Relaxed point defects in BiZrO4 (P-1)

Each is one defect in a periodic cell, named by the atoms that it adds and removes. Nearby atoms may have rearranged, and its site needn't be the most stable one. Unless it was free, the lattice is the bulk crystal's, which may come from another functional.

One interstitial O atom (Bi12O49Zr12, charge -4), loosely relaxed in r2SCAN:
73
Lattice="-5.3689 0.985 -7.7938 5.8971 -7.8208 -0.061 -4.8389 -8.4836 7.3844" pbc="T T T"
Bi -3.951 -0.214 -6.73
O -2.961 -2.434 -6.529
O 0.429 -6.269 -6.334
O -1.642 -7.774 -5.392
Zr -6.688 -2.027 -5.355
Zr -1.146 -5.897 -4.889
O -4.927 -0.963 -4.774
O -2.705 -4.44 -4.654
O -1.336 -9.523 -3.464
O -5.272 -5.664 -3.443
O -2.125 -2.191 -3.311
O 0.059 -5.8 -3.222
Zr -3.696 -0.815 -3.154
O -2.506 -6.548 -3.087
Zr -3.169 -8.534 -2.983
O 2.879 -6.744 -2.85
O -3.757 -10.52 -2.751
Zr -3.653 -4.639 -2.765
Zr 1.776 -4.642 -2.643
O -4.594 -2.811 -2.577
O 0.623 -2.96 -2.464
O -1.325 -11.995 -1.702
Bi -5.865 -10.121 -1.736
O 0.654 -8.266 -1.735
Bi -0.468 -10.103 -1.588
O -7.48 -8.581 -1.57
O -4.525 -8.082 -1.497
O -1.935 -4.323 -1.524
Bi -6.22 -6.477 -1.437
Bi -1.074 -2.43 -1.393
Bi -0.9 -6.496 -1.272
O 3.264 -8.894 -1.136
O -2.048 -8.792 -1.141
O -3.928 -12.779 -1.032
O -4.416 -5.216 -0.975
O 0.84 -5.213 -0.737
O 0.169 -10.277 0.391
O -5.366 -10.035 0.379
O -0.302 -2.562 0.531
O -7.552 -6.419 0.594
Bi 2.074 -8.86 0.811
Bi -3.619 -8.682 0.8
Bi -3.266 -12.951 0.929
O 3.118 -6.593 0.874
O -2.289 -6.54 0.924
O -2.451 -11.059 1.049
O -2.797 -3.061 1.075
Bi 1.522 -5.296 1.237
Bi -3.946 -5.042 1.151
O -5.059 -7.083 1.38
O 0.428 -7.134 1.491
O -5.058 -12.421 1.967
Zr -6.116 -10.672 2.155
O -0.134 -12.523 2.309
Zr -0.815 -10.669 2.274
O -0.191 -4.756 2.29
O -7.25 -8.712 2.405
Zr -0.677 -14.55 2.637
O -1.899 -8.792 2.552
O -2.521 -13.526 2.824
O 1.362 -10.075 2.766
O -4.536 -9.559 2.838
Zr -1.254 -6.758 2.751
O -2.501 -5.069 3.193
O 0.366 -9.406 3.678
O -1.976 -11.132 3.972
O 0.627 -14.345 4.243
Zr -3.191 -9.448 4.384
O -2.554 -7.389 4.561
Zr 2.335 -13.344 4.863
O -4.805 -9.088 5.735
O -1.509 -13.104 6.012
Bi -0.39 -15.099 6.214

One interstitial O atom (Bi12O49Zr12, charge +3, atomic moments summing to 0.9 μB), loosely relaxed in r2SCAN:
73
Lattice="-5.3689 0.985 -7.7938 5.8971 -7.8208 -0.061 -4.8389 -8.4836 7.3844" pbc="T T T"
Bi -3.886 -0.2 -6.787
O -2.949 -2.391 -6.386
O 0.492 -6.314 -6.319
O -1.854 -7.92 -5.215
Zr -1.005 -6.039 -4.831
O -5.003 -1.058 -4.781
O -2.701 -4.708 -4.741
O 0.623 -7.658 -4.116
O -1.509 -9.853 -3.526
O -5.229 -5.57 -3.403
Zr -3.117 -8.464 -3.299
O -2.169 -2.365 -3.332
O 0.115 -5.557 -3.172
Zr 2.23 -8.614 -3.031
O -2.426 -6.541 -2.972
O -4.054 -10.512 -2.75
Zr -3.521 -4.524 -2.795
O 2.958 -6.61 -2.677
Zr 1.814 -4.538 -2.587
O -4.608 -2.762 -2.522
O -4.82 -8.147 -2.011
O -1.45 -11.987 -1.653
Bi -5.834 -9.992 -1.721
Bi -0.533 -10.094 -1.589
O 0.676 -8.29 -1.583
Bi -6.22 -6.365 -1.46
O -7.495 -8.668 -1.376
O -1.897 -4.293 -1.45
Bi -1.047 -2.393 -1.403
O -2.116 -8.761 -1.268
O 3.374 -8.733 -1.186
Bi -0.865 -6.467 -1.245
O -3.986 -12.918 -1.039
O -4.386 -5.166 -0.918
O 0.961 -5.142 -0.722
O -5.278 -10.014 0.284
O 0.062 -10.222 0.401
O 3.336 -6.597 0.649
O -0.435 -2.421 0.577
O -7.576 -6.491 0.658
Bi -3.385 -8.81 0.814
O -2.214 -6.548 0.82
Bi 1.871 -8.891 0.887
Bi -3.253 -12.95 0.966
O -2.448 -11.05 1.107
Bi -3.855 -5.248 1.083
O -3.035 -3.33 1.072
Bi 1.636 -5.293 1.217
O -4.896 -7.074 1.375
O 0.527 -7.118 1.449
O -5.056 -12.431 1.961
O 0.29 -12.545 2.12
Zr -6.047 -10.642 2.175
O -0.175 -4.768 2.229
Zr -0.683 -10.731 2.291
Zr -1.457 -3.189 2.346
O -7.263 -8.665 2.511
O -1.782 -8.794 2.587
Zr -6.531 -6.737 2.693
O -4.467 -9.509 2.849
Zr -1.117 -6.769 2.79
O -2.257 -13.259 2.893
O 0.949 -9.663 2.889
O -2.658 -5.207 3.004
O -1.654 -10.931 4.189
O 0.626 -14.366 4.304
Zr -3.129 -9.335 4.364
O -2.506 -7.352 4.601
Zr 2.329 -13.25 4.826
O -4.089 -11.263 4.986
O -4.805 -8.912 5.858
O -1.291 -12.915 6.057
Bi -0.335 -15.08 6.191

One interstitial O atom (Bi12O49Zr12, charge +5, atomic moments summing to 0.9 μB), loosely relaxed in r2SCAN:
73
Lattice="-5.3689 0.985 -7.7938 5.8971 -7.8208 -0.061 -4.8389 -8.4836 7.3844" pbc="T T T"
Bi -3.995 -0.203 -6.721
O -2.904 -2.492 -6.42
O 0.556 -6.266 -6.142
Zr -6.589 -2.194 -5.336
O -1.922 -7.892 -5.25
Zr -1.076 -5.942 -4.898
O -5.071 -0.969 -4.686
O -2.671 -4.588 -4.629
O -1.611 -9.875 -3.497
O -5.135 -5.719 -3.431
Zr -3.215 -8.538 -3.294
Zr 2.138 -8.559 -3.232
O 0.131 -5.725 -3.217
O -2.199 -2.234 -3.233
O 2.871 -6.615 -2.951
O -2.34 -6.614 -2.916
Zr -3.612 -4.492 -2.772
O -4.071 -10.517 -2.73
Zr 1.825 -4.623 -2.672
O -4.663 -2.734 -2.588
O 0.705 -2.919 -2.404
O -4.762 -8.166 -1.93
O -1.313 -12.011 -1.762
O 0.43 -8.138 -1.819
Bi -5.868 -9.978 -1.7
Bi -0.522 -10.103 -1.592
O -1.862 -4.398 -1.524
O -7.474 -8.644 -1.356
Bi -6.24 -6.392 -1.411
Bi -0.872 -6.441 -1.371
Bi -1.095 -2.431 -1.344
O -2.097 -8.71 -1.182
O -3.816 -12.898 -1.09
O 3.058 -8.963 -0.925
O -4.405 -5.121 -0.903
O 0.874 -5.363 -0.755
O -5.228 -9.97 0.31
O 0.295 -10.117 0.353
O -2.022 -6.496 0.487
O -0.43 -2.585 0.6
Bi -3.297 -8.792 0.685
O -7.529 -6.459 0.695
Bi -3.22 -12.915 0.911
O -2.307 -11.003 0.857
O 3.178 -6.814 0.865
Bi 1.992 -8.95 0.975
Bi -3.751 -5.182 1.051
Bi 1.663 -5.388 1.217
O -2.96 -3.232 1.195
O 0.629 -7.294 1.393
O -4.69 -7.096 1.352
O -5.083 -12.43 1.885
O 0.348 -12.55 2.001
Zr -6.094 -10.635 2.183
O -1.673 -8.738 2.21
O -0.124 -4.922 2.237
Zr -0.749 -10.814 2.266
O -7.299 -8.701 2.411
O -3.96 -9.979 2.579
Zr -6.502 -6.74 2.664
O -2.111 -12.962 2.845
O 0.956 -9.697 2.829
Zr -1.045 -6.866 2.789
O -2.595 -5.354 2.906
O -4.919 -9.136 3.31
O 0.655 -14.295 4.217
O -1.544 -10.71 4.17
Zr -3.199 -9.391 4.609
O -2.444 -7.444 4.552
Zr 2.331 -13.274 4.803
O -4.813 -9.081 6.008
O -1.427 -12.847 6.062
Bi -0.33 -15.05 6.199

One interstitial O atom (Bi12O49Zr12, charge -3, atomic moments summing to 0.9 μB), loosely relaxed in r2SCAN:
73
Lattice="-5.3689 0.985 -7.7938 5.8971 -7.8208 -0.061 -4.8389 -8.4836 7.3844" pbc="T T T"
Bi -3.971 -0.219 -6.718
O -2.964 -2.437 -6.519
O 0.438 -6.273 -6.312
O -1.662 -7.789 -5.378
Zr -6.698 -2.037 -5.354
Zr -1.144 -5.905 -4.887
O -4.94 -0.974 -4.768
O -2.707 -4.45 -4.645
O -1.379 -9.571 -3.464
O -5.272 -5.647 -3.428
O -2.128 -2.198 -3.319
O 0.073 -5.79 -3.226
Zr -3.698 -0.813 -3.15
O -2.505 -6.549 -3.065
Zr -3.169 -8.52 -3
O 2.882 -6.735 -2.852
Zr -3.644 -4.624 -2.755
O -3.843 -10.523 -2.735
Zr 1.789 -4.635 -2.639
O -4.599 -2.809 -2.574
O 0.643 -2.952 -2.468
O 0.644 -8.265 -1.751
O -1.341 -11.991 -1.706
Bi -5.866 -10.089 -1.731
Bi -0.475 -10.103 -1.589
O -7.471 -8.582 -1.569
O -4.555 -8.103 -1.504
O -1.928 -4.322 -1.521
Bi -6.239 -6.456 -1.426
Bi -1.069 -2.426 -1.408
Bi -0.88 -6.491 -1.279
O -2.059 -8.788 -1.155
O 3.264 -8.894 -1.144
O -3.918 -12.803 -1.032
O -4.433 -5.19 -0.945
O 0.878 -5.217 -0.739
O 0.154 -10.246 0.391
O -5.342 -10.066 0.356
O -0.345 -2.549 0.537
O -7.556 -6.431 0.602
Bi 2.061 -8.849 0.806
Bi -3.592 -8.698 0.789
Bi -3.263 -12.951 0.931
O 3.121 -6.597 0.881
O -2.295 -6.549 0.92
O -2.441 -11.061 1.056
O -2.85 -3.102 1.088
Bi 1.523 -5.3 1.249
Bi -3.935 -5.075 1.158
O -5.03 -7.071 1.375
O 0.43 -7.14 1.497
O -5.055 -12.426 1.968
Zr -6.117 -10.68 2.151
O -0.058 -12.522 2.257
Zr -0.801 -10.664 2.27
O -0.212 -4.765 2.282
O -7.246 -8.708 2.398
O -1.899 -8.791 2.543
Zr -0.68 -14.561 2.637
O -2.473 -13.478 2.828
O 1.351 -10.065 2.762
O -4.533 -9.562 2.826
Zr -1.246 -6.763 2.769
O -2.546 -5.085 3.171
O 0.366 -9.384 3.675
O -1.926 -11.114 3.991
O 0.627 -14.352 4.235
Zr -3.19 -9.443 4.367
O -2.555 -7.385 4.566
Zr 2.316 -13.342 4.865
O -4.795 -9.083 5.734
O -1.456 -13.067 5.999
Bi -0.383 -15.108 6.215

Bi in place of one Zr atom (Bi13O48Zr11, charge +1), relaxed in r2SCAN:
72
Lattice="-5.3689 0.985 -7.7938 5.8971 -7.8208 -0.061 -4.8389 -8.4836 7.3844" pbc="T T T"
Bi -3.944 -0.207 -6.687
O -2.963 -2.428 -6.441
O 0.448 -6.267 -6.237
O -0.233 -3.918 -5.381
Zr -6.615 -2.021 -5.378
O -1.814 -7.889 -5.168
Zr -1.186 -5.936 -4.903
O -4.952 -0.969 -4.718
O -2.751 -4.528 -4.61
O -1.569 -9.927 -3.543
O -5.264 -5.647 -3.365
O -2.093 -2.248 -3.357
Zr -3.147 -8.512 -3.304
O 0.077 -5.786 -3.251
Zr -3.682 -0.845 -3.114
O -2.502 -6.559 -2.994
O 2.854 -6.664 -2.851
O -4.078 -10.517 -2.742
Zr -3.603 -4.609 -2.715
Bi 1.777 -4.768 -2.567
O -4.596 -2.819 -2.574
O -4.763 -8.142 -1.95
Bi -5.865 -9.952 -1.75
O 0.599 -8.289 -1.835
O -1.358 -12.007 -1.698
Bi -0.508 -10.113 -1.64
O -1.873 -4.323 -1.507
O -7.47 -8.651 -1.4
Bi -6.258 -6.405 -1.389
Bi -1.048 -2.422 -1.443
O -2.092 -8.77 -1.291
Bi -0.941 -6.579 -1.255
O 3.284 -8.889 -1.172
O -3.877 -12.876 -1.018
O -4.407 -5.152 -0.832
O 0.9 -5.26 -0.692
O -5.279 -10.066 0.241
O 0.085 -10.166 0.355
O -0.421 -2.437 0.539
O -7.584 -6.407 0.746
Bi -3.42 -8.796 0.796
O -2.223 -6.55 0.812
Bi 1.927 -8.898 0.905
O 3.156 -6.637 0.925
Bi -3.293 -12.913 0.974
O -2.435 -11.026 1.046
Bi -3.799 -5.2 1.154
O -2.951 -3.301 1.196
Bi 1.563 -5.311 1.307
O -4.899 -7.043 1.358
O 0.463 -7.137 1.481
O 0.306 -12.507 2.101
Zr -6.063 -10.611 2.138
Zr -0.699 -10.73 2.239
O -0.249 -4.787 2.278
O -7.169 -8.664 2.442
O -1.812 -8.762 2.515
Zr -6.489 -6.717 2.687
O -4.415 -9.559 2.781
Zr -1.172 -6.8 2.821
O -2.187 -13.072 2.907
O 0.952 -9.669 2.884
O -2.751 -5.382 3.059
O -1.522 -10.76 4.143
O 0.636 -14.36 4.257
Zr -3.113 -9.371 4.368
O -2.503 -7.417 4.677
Zr 2.289 -13.281 4.893
O -4.041 -11.395 4.935
O -4.775 -9.088 5.691
O -1.348 -12.875 6.026
Bi -0.309 -15.182 6.243

Bi in place of one Zr atom (Bi13O48Zr11, charge +3), loosely relaxed in r2SCAN:
72
Lattice="-5.3689 0.985 -7.7938 5.8971 -7.8208 -0.061 -4.8389 -8.4836 7.3844" pbc="T T T"
Bi -3.954 -0.195 -6.632
O -2.985 -2.463 -6.454
O 0.498 -6.277 -6.18
Zr -6.594 -2.04 -5.329
O -1.843 -7.882 -5.072
Zr -1.144 -5.938 -4.907
O -4.976 -0.94 -4.675
O -2.702 -4.521 -4.632
O -1.667 -10.022 -3.521
O -5.189 -5.623 -3.376
Zr -3.2 -8.522 -3.302
O -2.168 -2.308 -3.309
Zr 2.239 -8.576 -3.161
O 0.084 -5.771 -3.201
O 2.865 -6.618 -2.863
O -2.464 -6.52 -2.879
O -4.083 -10.507 -2.69
Zr 1.814 -4.684 -2.662
Zr -3.592 -4.473 -2.742
O -4.646 -2.713 -2.536
O 0.707 -2.953 -2.428
O -4.819 -8.179 -1.961
O 0.52 -8.157 -1.767
O -1.357 -12.008 -1.689
Bi -5.894 -10.011 -1.701
Bi -0.548 -10.084 -1.605
O -1.85 -4.375 -1.5
O -7.524 -8.679 -1.391
Bi -0.922 -6.512 -1.367
Bi -6.215 -6.382 -1.357
Bi -1.07 -2.414 -1.399
O -2.037 -8.606 -1.297
O 3.255 -8.869 -1.174
O -3.857 -12.866 -1.053
O -4.408 -5.064 -0.866
O 0.822 -5.37 -0.742
O -5.325 -10.041 0.305
O 0.092 -10.151 0.364
O -2.026 -6.481 0.546
O -0.433 -2.412 0.574
O -7.55 -6.465 0.694
Bi -3.437 -8.838 0.818
Bi -3.243 -12.935 0.933
Bi 1.961 -8.919 0.924
O 3.177 -6.655 0.911
O -2.422 -11.026 1.014
Bi -3.748 -5.194 1.088
O -2.908 -3.302 1.212
O -4.81 -7.035 1.327
Bi 1.556 -5.353 1.255
O 0.52 -7.186 1.513
O -5.022 -12.413 1.99
O 0.343 -12.515 2.06
Zr -0.698 -10.772 2.215
Zr -6.145 -10.724 2.157
O -0.215 -4.798 2.284
O -1.796 -8.773 2.511
O -7.172 -8.696 2.483
Zr -6.478 -6.711 2.675
O -4.452 -9.545 2.771
Zr -1.069 -6.835 2.826
O -2.183 -13.123 2.855
O 0.919 -9.693 2.906
O -2.718 -5.512 2.958
O 0.656 -14.31 4.238
O -1.626 -10.927 4.154
Bi -3.175 -9.414 4.448
O -2.428 -7.42 4.695
Zr 2.32 -13.244 4.846
O -4.836 -9.019 5.728
O -1.433 -12.899 6.073
Bi -0.365 -15.065 6.223

Bi in place of one Zr atom (Bi13O48Zr11, charge -3), loosely relaxed in r2SCAN:
72
Lattice="-5.3689 0.985 -7.7938 5.8971 -7.8208 -0.061 -4.8389 -8.4836 7.3844" pbc="T T T"
Bi -4.047 -0.151 -6.662
O -2.953 -2.449 -6.483
O 0.383 -6.346 -6.149
Zr -6.68 -2.097 -5.337
O -0.405 -3.935 -5.2
O -1.816 -7.911 -5.12
Zr -1.12 -5.922 -4.846
O -4.996 -1.037 -4.702
O -2.865 -4.644 -4.622
O -1.511 -9.851 -3.474
O -5.209 -5.675 -3.362
Zr -3.114 -8.493 -3.258
O -2.141 -2.303 -3.347
O 0.13 -5.817 -3.209
Zr -3.703 -0.847 -3.129
O 2.799 -6.709 -2.873
O -2.471 -6.562 -2.93
O -4.007 -10.515 -2.745
Zr -3.611 -4.602 -2.728
Zr 1.804 -4.728 -2.641
O -4.635 -2.844 -2.575
O 0.685 -3.008 -2.435
O -4.737 -8.168 -1.905
O 0.595 -8.304 -1.82
Bi -5.814 -10.041 -1.734
O -1.416 -11.98 -1.618
Bi -0.505 -10.13 -1.572
O -1.904 -4.365 -1.478
Bi -1.089 -2.465 -1.4
O -7.362 -8.709 -1.268
Bi -6.26 -6.447 -1.34
O -3.902 -13.039 -1.226
O 3.203 -8.962 -1.177
O -2.069 -8.767 -1.229
Bi -0.852 -6.548 -1.243
O -4.445 -5.125 -0.841
O 0.977 -5.256 -0.721
O -5.131 -10.262 0.209
O 0.255 -10.224 0.357
O -0.466 -2.548 0.582
O -7.567 -6.551 0.694
Bi -3.37 -8.802 0.814
O -2.221 -6.457 0.832
Bi -3.307 -12.813 0.905
Bi 1.981 -8.869 0.946
O 3.2 -6.626 0.906
O -2.29 -10.756 1.094
Bi -3.842 -5.168 1.15
O -2.964 -3.264 1.15
O -4.935 -6.988 1.293
Bi 1.585 -5.325 1.259
O 0.454 -7.117 1.425
O 0.292 -12.464 2.104
Zr -6.101 -10.639 2.124
Zr -0.686 -10.64 2.264
O -0.189 -4.782 2.302
O -7.27 -8.705 2.437
O -1.658 -8.64 2.44
O -4.554 -9.488 2.643
Zr -6.591 -6.722 2.607
Zr -1.159 -6.716 2.832
O -2.146 -13.122 2.935
O 0.999 -9.605 2.924
O -2.685 -5.175 3.024
O 0.647 -14.439 4.118
O -1.416 -10.899 4.173
Bi -3.203 -9.383 4.444
O -2.388 -7.212 4.613
Zr 2.249 -13.356 4.856
O -1.344 -12.929 5.992
O -4.861 -9.112 5.957
Bi -0.402 -15.128 6.208

Bi in place of one O atom (Bi13O47Zr12, charge +1), loosely relaxed in r2SCAN:
72
Lattice="-5.3689 0.985 -7.7938 5.8971 -7.8208 -0.061 -4.8389 -8.4836 7.3844" pbc="T T T"
O -3.091 -2.531 -6.742
Bi -3.986 -0.056 -6.748
O 0.398 -6.208 -6.353
O -0.33 -3.987 -5.402
Zr -6.518 -1.969 -5.42
Zr -1.688 -2.524 -5.34
O -1.759 -7.872 -5.204
Zr -1.216 -5.935 -4.894
O -4.798 -0.927 -4.778
O -2.767 -4.371 -4.69
O -1.35 -9.825 -3.573
Zr -3.104 -8.606 -3.367
O -5.317 -5.796 -3.414
O -1.826 -1.94 -3.398
O 0.07 -5.854 -3.311
Zr 2.248 -8.559 -3.163
O -2.529 -6.538 -3.143
O 2.756 -6.585 -2.958
O -3.84 -10.559 -2.919
Zr -3.668 -4.729 -2.773
O -4.474 -2.82 -2.67
Zr 1.655 -4.731 -2.564
O 0.661 -8.29 -1.79
O -1.323 -12.041 -1.713
Bi -0.366 -10.187 -1.682
O -4.442 -8.145 -1.707
O -1.857 -4.266 -1.689
Bi -5.642 -10.315 -1.551
O -1.95 -8.828 -1.393
Bi -0.94 -6.558 -1.373
Bi -0.991 -2.403 -1.436
Bi -6.132 -6.427 -1.343
O 3.303 -8.89 -1.198
O -7.251 -8.678 -1.201
Bi 4.371 -6.611 -1.078
O -4.118 -12.618 -1.027
O -4.369 -5.179 -0.971
O 0.74 -5.202 -0.748
O 0.16 -10.301 0.343
Bi -3.309 -8.616 0.256
O -0.259 -2.471 0.502
O -1.774 -14.108 0.661
O -2.244 -6.706 0.801
Bi -3.387 -12.779 0.919
O -2.452 -10.936 0.937
Bi 1.983 -8.994 0.871
O 3.07 -6.615 0.881
O -5.191 -9.924 1.104
Bi 1.382 -5.411 1.199
Bi -3.827 -5.05 1.187
O -2.744 -3.115 1.151
O 0.38 -7.231 1.462
O -5.083 -7.108 1.516
O 0.052 -12.444 2.313
Zr -0.798 -10.645 2.293
O -0.292 -4.834 2.282
O -7.097 -8.548 2.505
Zr -0.923 -14.169 2.647
O -2.049 -8.869 2.716
Zr -1.257 -6.913 2.776
O -2.514 -12.887 2.887
O 0.938 -9.641 2.859
Bi -4.942 -8.596 3.009
O -2.657 -5.47 3.162
O 0.602 -14.511 4.161
O -1.275 -10.834 4.315
O -4.023 -11.322 4.822
Zr 2.347 -13.378 4.898
Zr -2.777 -9.543 4.856
O -2.56 -7.498 4.866
O -1.474 -13.116 5.899
O -4.646 -9.085 5.875

Bi in place of one O atom (Bi13O47Zr12, charge +3), loosely relaxed in r2SCAN:
72
Lattice="-5.3689 0.985 -7.7938 5.8971 -7.8208 -0.061 -4.8389 -8.4836 7.3844" pbc="T T T"
Bi -4.012 -0.082 -6.764
O -3.129 -2.54 -6.726
O 0.4 -6.235 -6.328
O -0.332 -4.027 -5.39
Zr -1.678 -2.558 -5.361
Zr -6.505 -1.985 -5.407
O -1.783 -7.953 -5.216
Zr -1.243 -5.977 -4.898
O -4.783 -0.99 -4.778
O -2.79 -4.379 -4.652
O -1.381 -9.942 -3.592
O -1.768 -1.861 -3.46
Zr -3.117 -8.643 -3.381
O 0.09 -5.854 -3.34
O -5.28 -5.777 -3.34
Zr 2.25 -8.536 -3.158
O -2.52 -6.56 -3.151
O 2.746 -6.56 -3.015
O -3.85 -10.589 -2.914
Zr -3.625 -4.727 -2.723
Zr 1.673 -4.725 -2.577
O -4.454 -2.842 -2.642
O 0.66 -8.297 -1.824
O -1.305 -12.064 -1.714
Bi -0.363 -10.205 -1.699
O -4.42 -8.173 -1.68
O -1.825 -4.239 -1.719
Bi -5.64 -10.322 -1.536
Bi -0.976 -2.371 -1.484
O -1.938 -8.829 -1.439
Bi -0.892 -6.572 -1.424
Bi -6.137 -6.451 -1.273
O 3.293 -8.903 -1.236
O -7.234 -8.664 -1.192
Bi 4.339 -6.623 -1.068
O -4.118 -12.673 -1.029
O 0.775 -5.227 -0.759
O -4.34 -5.128 -0.781
Bi -3.276 -8.679 0.253
O 0.048 -10.199 0.352
O -0.388 -2.44 0.503
O -7.683 -6.312 0.715
O -2.258 -6.635 0.782
Bi -3.392 -12.808 0.927
O -2.466 -10.961 0.884
Bi 1.895 -9.013 0.899
O 3.045 -6.645 0.906
O -5.169 -9.923 1.135
Bi 1.356 -5.428 1.211
Bi -3.78 -5.227 1.231
O -2.928 -3.359 1.287
O -4.975 -7.05 1.441
O 0.375 -7.273 1.48
O 0.265 -12.471 2.092
Zr -0.832 -10.711 2.28
O -0.351 -4.88 2.284
O -7.042 -8.451 2.435
Zr -0.89 -14.176 2.622
O -1.995 -8.891 2.703
O -2.338 -12.754 2.873
O 0.898 -9.664 2.858
Zr -1.212 -6.959 2.866
Bi -4.926 -8.6 3.027
O -2.815 -5.627 3.095
O 0.595 -14.496 4.133
O -1.231 -10.846 4.323
O -3.993 -11.311 4.81
Zr -2.73 -9.542 4.849
O -2.467 -7.496 4.865
Zr 2.341 -13.389 4.951
O -4.624 -9.072 5.825
O -1.477 -13.129 5.917

Bi in place of one O atom (Bi13O47Zr12, charge +5), loosely relaxed in r2SCAN:
72
Lattice="-5.3689 0.985 -7.7938 5.8971 -7.8208 -0.061 -4.8389 -8.4836 7.3844" pbc="T T T"
Bi -4.061 -0.085 -6.716
O -3.218 -2.519 -6.644
O 0.371 -6.205 -6.334
Zr -1.662 -2.488 -5.443
Zr -6.512 -1.993 -5.396
O -0.304 -3.951 -5.337
O -1.766 -7.951 -5.145
Zr -1.228 -5.939 -4.874
O -4.812 -0.935 -4.768
O -2.753 -4.323 -4.643
O -1.483 -10.045 -3.578
O -1.795 -1.878 -3.483
Zr -3.08 -8.61 -3.394
O -5.295 -5.782 -3.316
O 0.102 -5.792 -3.316
Zr 2.249 -8.526 -3.141
O -2.547 -6.563 -3.111
O 2.818 -6.527 -3.018
Zr -2.94 -12.375 -2.814
O -3.928 -10.588 -2.752
Zr -3.642 -4.702 -2.726
Zr 1.688 -4.726 -2.585
O -4.476 -2.819 -2.641
O 0.627 -8.277 -1.861
O -1.262 -12.069 -1.668
Bi -0.372 -10.17 -1.686
O -1.841 -4.256 -1.68
Bi -5.665 -10.204 -1.628
O -4.546 -8.321 -1.649
Bi -1.009 -2.378 -1.515
O -1.974 -8.81 -1.407
Bi -0.897 -6.543 -1.373
O 3.286 -8.875 -1.241
O -7.23 -8.787 -1.201
Bi -6.157 -6.414 -1.237
O -4.046 -12.75 -1.052
Bi 4.374 -6.617 -1.013
O 0.897 -5.299 -0.759
O -4.342 -5.155 -0.785
Bi -3.286 -8.763 0.306
O -5.248 -10.237 0.443
O 0.061 -10.16 0.356
O -0.444 -2.364 0.492
O -1.809 -14.123 0.644
O -2.246 -6.678 0.785
Bi -3.412 -12.779 0.927
O -2.459 -10.938 0.884
Bi 1.935 -9.012 0.919
O 3.069 -6.638 0.956
Bi 1.367 -5.44 1.249
Bi -3.753 -5.248 1.222
O -2.914 -3.375 1.301
O -4.975 -7.051 1.437
O 0.398 -7.29 1.508
O 0.28 -12.479 2.086
Zr -0.792 -10.718 2.241
O -0.365 -4.887 2.284
O -6.964 -8.509 2.353
Zr -0.898 -14.163 2.553
O -2.008 -8.91 2.739
O -2.331 -12.737 2.864
O 0.929 -9.69 2.882
Zr -1.194 -6.976 2.865
O -2.828 -5.681 3.104
Bi -4.925 -8.507 3.183
O 0.615 -14.5 4.115
O -1.211 -10.839 4.288
Zr -2.732 -9.555 4.821
O -3.972 -11.321 4.863
O -2.512 -7.516 4.912
O -4.706 -9.032 5.637
O -1.343 -12.973 5.996

Bi in place of one O atom (Bi13O47Zr12, charge +7), loosely relaxed in r2SCAN:
72
Lattice="-5.3689 0.985 -7.7938 5.8971 -7.8208 -0.061 -4.8389 -8.4836 7.3844" pbc="T T T"
Bi -4.065 -0.068 -6.73
O -3.187 -2.543 -6.615
O 0.382 -6.179 -6.343
O -0.332 -3.949 -5.382
Zr -1.676 -2.444 -5.384
Zr -6.497 -2.067 -5.405
O -1.82 -7.951 -5.325
Zr -1.178 -5.924 -4.87
O -4.869 -0.902 -4.759
O -2.724 -4.347 -4.672
O -1.457 -9.9 -3.584
O -1.888 -1.81 -3.351
Zr -3.101 -8.608 -3.329
O -5.281 -5.822 -3.348
O 0.117 -5.798 -3.317
O -2.51 -6.597 -3.158
Zr 2.162 -8.498 -3.149
O 2.817 -6.529 -3.044
O -3.94 -10.582 -2.763
Zr -3.651 -4.706 -2.751
O -4.496 -2.826 -2.666
Zr 1.69 -4.71 -2.591
O 0.603 -8.259 -1.852
O -1.25 -12.048 -1.71
Bi -0.366 -10.154 -1.685
O -1.861 -4.279 -1.687
Bi -5.666 -10.209 -1.594
O -4.548 -8.326 -1.637
Bi -1.044 -2.407 -1.452
O -1.973 -8.823 -1.357
Bi -0.911 -6.531 -1.355
Bi -6.159 -6.422 -1.264
O -7.247 -8.79 -1.201
O -4.051 -12.726 -1.052
O 3.122 -8.958 -0.949
O 0.887 -5.285 -0.766
O -4.336 -5.192 -0.805
Bi -3.287 -8.773 0.349
O 0.259 -10.116 0.355
O -5.237 -10.242 0.475
O -0.394 -2.443 0.512
O -1.808 -14.12 0.635
O -2.351 -10.935 0.823
O -2.243 -6.666 0.811
Bi -3.396 -12.75 0.92
O 2.985 -6.844 0.921
Bi 1.991 -8.995 0.978
Bi 1.401 -5.473 1.217
Bi -3.761 -5.228 1.21
O -2.935 -3.308 1.26
O 0.431 -7.381 1.401
O -4.959 -7.044 1.483
O 0.283 -12.472 2.075
Zr -0.792 -10.724 2.267
O -6.952 -8.542 2.33
O -0.326 -4.952 2.26
Zr -0.904 -14.169 2.534
O -2.009 -8.922 2.706
O 0.976 -9.664 2.821
O -2.314 -12.696 2.856
Zr -1.216 -6.984 2.86
O -2.774 -5.569 3.096
Bi -4.932 -8.49 3.206
O 0.605 -14.491 4.146
O -1.184 -10.799 4.296
Zr -2.758 -9.574 4.827
O -2.542 -7.517 4.847
O -4.013 -11.314 4.852
Zr 2.417 -13.354 4.964
O -4.758 -9.043 5.721
O -1.353 -12.969 6.011
Bi -0.424 -15.073 6.341
